Relaxed crystal structures

Ir3Pt7Ge2 (P3m1), relaxed in r2SCAN+rVV10:
{"group": "P3m1", "cell": {"a": 5.514, "c": 6.755}, "sites": [["Pt", "1a", 0, 0, 0], ["Pt", "3d", 0.4997, 0.5003, 0.0005], ["Ge", "1b", "1/3", "2/3", 0.3622], ["Pt", "3d", 0.8324, 0.1676, 0.3402], ["Ge", "1c", "2/3", "1/3", 0.6748], ["Ir", "3d", 0.1659, 0.8341, 0.6677]]}

Pt5Ge (P-3m1), relaxed in r2SCAN+rVV10:
{"group": "P-3m1", "cell": {"a": 5.512, "c": 6.884}, "sites": [["Pt", "1a", 0, 0, 0], ["Pt", "3e", 0.5, 0, 0], ["Pt", "6i", 0.1672, 0.8328, 0.3352], ["Ge", "2d", "1/3", "2/3", 0.6588]]}

Rh3Pt2Ge (P3m1), relaxed in r2SCAN+rVV10:
{"group": "P3m1", "cell": {"a": 5.449, "c": 13.277}, "sites": [["Pt", "1a", 0, 0, 0], ["Pt", "3d", 0.4999, 0.5001, -0.0041], ["Pt", "1c", "2/3", "1/3", 0.1735], ["Pt", "3d", 0.1666, 0.8334, 0.177], ["Ge", "1a", 0, 0, 0.3453], ["Rh", "3d", 0.4995, 0.5005, 0.3468], ["Ge", "1b", "1/3", "2/3", 0.5028], ["Rh", "3d", 0.8336, 0.1664, 0.507], ["Ge", "1a", 0, 0, 0.6694], ["Rh", "3d", 0.4986, 0.5014, 0.6676], ["Ge", "1b", "1/3", "2/3", 0.8301], ["Rh", "3d", 0.834, 0.166, 0.8278]]}

Rh3Ge (Pm-3m), relaxed in r2SCAN+rVV10:
{"group": "Pm-3m", "cell": {"a": 3.8}, "sites": [["Ge", "1a", 0, 0, 0], ["Rh", "3c", 0, 0.5, 0.5]]}

Ru3Rh3Pt4Ge2 (P3m1), relaxed in r2SCAN+rVV10:
{"group": "P3m1", "cell": {"a": 5.448, "c": 13.302}, "sites": [["Pt", "1a", 0, 0, 0], ["Pt", "3d", 0.5006, 0.4994, -0.0008], ["Pt", "1c", "2/3", "1/3", 0.1781], ["Pt", "3d", 0.1671, 0.8329, 0.1793], ["Ge", "1a", 0, 0, 0.3394], ["Rh", "3d", 0.5013, 0.4987, 0.3528], ["Ge", "1b", "1/3", "2/3", 0.5018], ["Ru", "3d", 0.8381, 0.1619, 0.5135], ["Ge", "1a", 0, 0, 0.6772], ["Ru", "3d", 0.4951, 0.5049, 0.6667], ["Ge", "1b", "1/3", "2/3", 0.8402], ["Rh", "3d", 0.8328, 0.1672, 0.8275]]}

Pt4Ge (P3m1), relaxed in r2SCAN+rVV10:
{"group": "P3m1", "cell": {"a": 2.888, "c": 10.586}, "sites": [["Ge", "1a", 0, 0, 0], ["Pt", "1b", "1/3", "2/3", 0.1802], ["Pt", "1c", "2/3", "1/3", 0.3959], ["Pt", "1a", 0, 0, 0.6039], ["Pt", "1b", "1/3", "2/3", 0.82]]}

MgZnGe2Te5 (P3m1), relaxed in r2SCAN+rVV10:
{"group": "P3m1", "cell": {"a": 4.207, "c": 16.396}, "sites": [["Te", "1c", "2/3", "1/3", 0], ["Zn", "1b", "1/3", "2/3", 0.0553], ["Te", "1b", "1/3", "2/3", 0.2187], ["Ge", "1c", "2/3", "1/3", 0.308], ["Te", "1a", 0, 0, 0.4215], ["Ge", "1b", "1/3", "2/3", 0.5204], ["Te", "1c", "2/3", "1/3", 0.6225], ["Mg", "1a", 0, 0, 0.7408], ["Te", "1b", "1/3", "2/3", 0.8242]]}

ZnAlGe2Te5 (P3m1), relaxed in r2SCAN+rVV10:
{"group": "P3m1", "cell": {"a": 4.156, "c": 17.593}, "sites": [["Te", "1c", "2/3", "1/3", 0], ["Zn", "1b", "1/3", "2/3", 0.053], ["Te", "1b", "1/3", "2/3", 0.2078], ["Ge", "1c", "2/3", "1/3", 0.2925], ["Te", "1a", 0, 0, 0.4023], ["Ge", "1b", "1/3", "2/3", 0.4963], ["Te", "1c", "2/3", "1/3", 0.5911], ["Al", "1c", "2/3", "1/3", 0.7371], ["Te", "1b", "1/3", "2/3", 0.8047]]}

Zn2Ge2Te5 (P-3m1), relaxed in r2SCAN+rVV10:
{"group": "P-3m1", "cell": {"a": 4.214, "c": 16.723}, "sites": [["Zn", "2d", "1/3", "2/3", 0.352], ["Ge", "2d", "1/3", "2/3", 0.897], ["Te", "1a", 0, 0, 0], ["Te", "2d", "1/3", "2/3", 0.1908], ["Te", "2d", "1/3", "2/3", 0.5963]]}

Zn3Ge2Te6 (P3m1), relaxed in r2SCAN+rVV10:
{"group": "P3m1", "cell": {"a": 4.247, "c": 19.801}, "sites": [["Te", "1c", "2/3", "1/3", 0], ["Zn", "1b", "1/3", "2/3", 0.0428], ["Te", "1b", "1/3", "2/3", 0.1772], ["Ge", "1c", "2/3", "1/3", 0.2509], ["Te", "1a", 0, 0, 0.3368], ["Ge", "1b", "1/3", "2/3", 0.4238], ["Te", "1c", "2/3", "1/3", 0.4976], ["Zn", "1c", "2/3", "1/3", 0.632], ["Te", "1b", "1/3", "2/3", 0.6761], ["Zn", "1b", "1/3", "2/3", 0.8108], ["Te", "1a", 0, 0, 0.8561]]}

Zn3Ge5Te9 (P3m1), relaxed in r2SCAN+rVV10:
{"group": "P3m1", "cell": {"a": 4.223, "c": 30.285}, "sites": [["Te", "1c", "2/3", "1/3", 0], ["Zn", "1b", "1/3", "2/3", 0.0284], ["Te", "1b", "1/3", "2/3", 0.1175], ["Ge", "1c", "2/3", "1/3", 0.165], ["Te", "1a", 0, 0, 0.2294], ["Ge", "1b", "1/3", "2/3", 0.28], ["Te", "1c", "2/3", "1/3", 0.3386], ["Ge", "1a", 0, 0, 0.3929], ["Te", "1b", "1/3", "2/3", 0.4465], ["Ge", "1c", "2/3", "1/3", 0.5059], ["Te", "1a", 0, 0, 0.5564], ["Ge", "1b", "1/3", "2/3", 0.6213], ["Te", "1c", "2/3", "1/3", 0.6689], ["Zn", "1c", "2/3", "1/3", 0.7571], ["Te", "1b", "1/3", "2/3", 0.7862], ["Zn", "1b", "1/3", "2/3", 0.8744], ["Te", "1a", 0, 0, 0.9045]]}

Zn3In2Ge3Te9 (P3m1), relaxed in r2SCAN+rVV10:
{"group": "P3m1", "cell": {"a": 4.268, "c": 30.35}, "sites": [["Te", "1c", "2/3", "1/3", 0], ["Zn", "1b", "1/3", "2/3", 0.0263], ["Te", "1b", "1/3", "2/3", 0.116], ["In", "1c", "2/3", "1/3", 0.1659], ["Te", "1a", 0, 0, 0.2304], ["Ge", "1b", "1/3", "2/3", 0.2838], ["Te", "1c", "2/3", "1/3", 0.3407], ["Ge", "1a", 0, 0, 0.3944], ["Te", "1b", "1/3", "2/3", 0.4516], ["Ge", "1c", "2/3", "1/3", 0.505], ["Te", "1a", 0, 0, 0.5614], ["In", "1b", "1/3", "2/3", 0.6226], ["Te", "1c", "2/3", "1/3", 0.6736], ["Zn", "1c", "2/3", "1/3", 0.7623], ["Te", "1b", "1/3", "2/3", 0.7897], ["Zn", "1b", "1/3", "2/3", 0.8781], ["Te", "1a", 0, 0, 0.906]]}

Mg3In2Ge3Te9 (P3m1), relaxed in r2SCAN+rVV10:
{"group": "P3m1", "cell": {"a": 4.372, "c": 30.93}, "sites": [["Te", "1c", "2/3", "1/3", 0], ["Mg", "1b", "1/3", "2/3", 0.0296], ["Te", "1b", "1/3", "2/3", 0.1226], ["In", "1c", "2/3", "1/3", 0.1701], ["Te", "1a", 0, 0, 0.2327], ["Ge", "1b", "1/3", "2/3", 0.2836], ["Te", "1c", "2/3", "1/3", 0.3386], ["Ge", "1a", 0, 0, 0.3896], ["Te", "1b", "1/3", "2/3", 0.4447], ["Ge", "1c", "2/3", "1/3", 0.4957], ["Te", "1a", 0, 0, 0.5497], ["In", "1b", "1/3", "2/3", 0.6088], ["Te", "1c", "2/3", "1/3", 0.6575], ["Mg", "1c", "2/3", "1/3", 0.7495], ["Te", "1b", "1/3", "2/3", 0.7813], ["Mg", "1b", "1/3", "2/3", 0.8733], ["Te", "1a", 0, 0, 0.9053]]}

Zn4In3Ge4Te12 (P3m1), relaxed in r2SCAN+rVV10:
{"group": "P3m1", "cell": {"a": 4.279, "c": 41.12}, "sites": [["Te", "1a", 0, 0, 0], ["Zn", "1c", "2/3", "1/3", 0.0209], ["Te", "1c", "2/3", "1/3", 0.0861], ["Zn", "1b", "1/3", "2/3", 0.1066], ["Te", "1b", "1/3", "2/3", 0.1719], ["In", "1c", "2/3", "1/3", 0.2099], ["Te", "1a", 0, 0, 0.2537], ["Ge", "1b", "1/3", "2/3", 0.2968], ["Te", "1c", "2/3", "1/3", 0.335], ["In", "1a", 0, 0, 0.3825], ["Te", "1b", "1/3", "2/3", 0.4314], ["Ge", "1c", "2/3", "1/3", 0.4687], ["Te", "1a", 0, 0, 0.5143], ["Ge", "1b", "1/3", "2/3", 0.5513], ["Te", "1c", "2/3", "1/3", 0.5969], ["Ge", "1a", 0, 0, 0.6342], ["Te", "1b", "1/3", "2/3", 0.6782], ["In", "1c", "2/3", "1/3", 0.7216], ["Te", "1a", 0, 0, 0.7597], ["Zn", "1a", 0, 0, 0.8248], ["Te", "1c", "2/3", "1/3", 0.8454], ["Zn", "1c", "2/3", "1/3", 0.9105], ["Te", "1b", "1/3", "2/3", 0.9315]]}
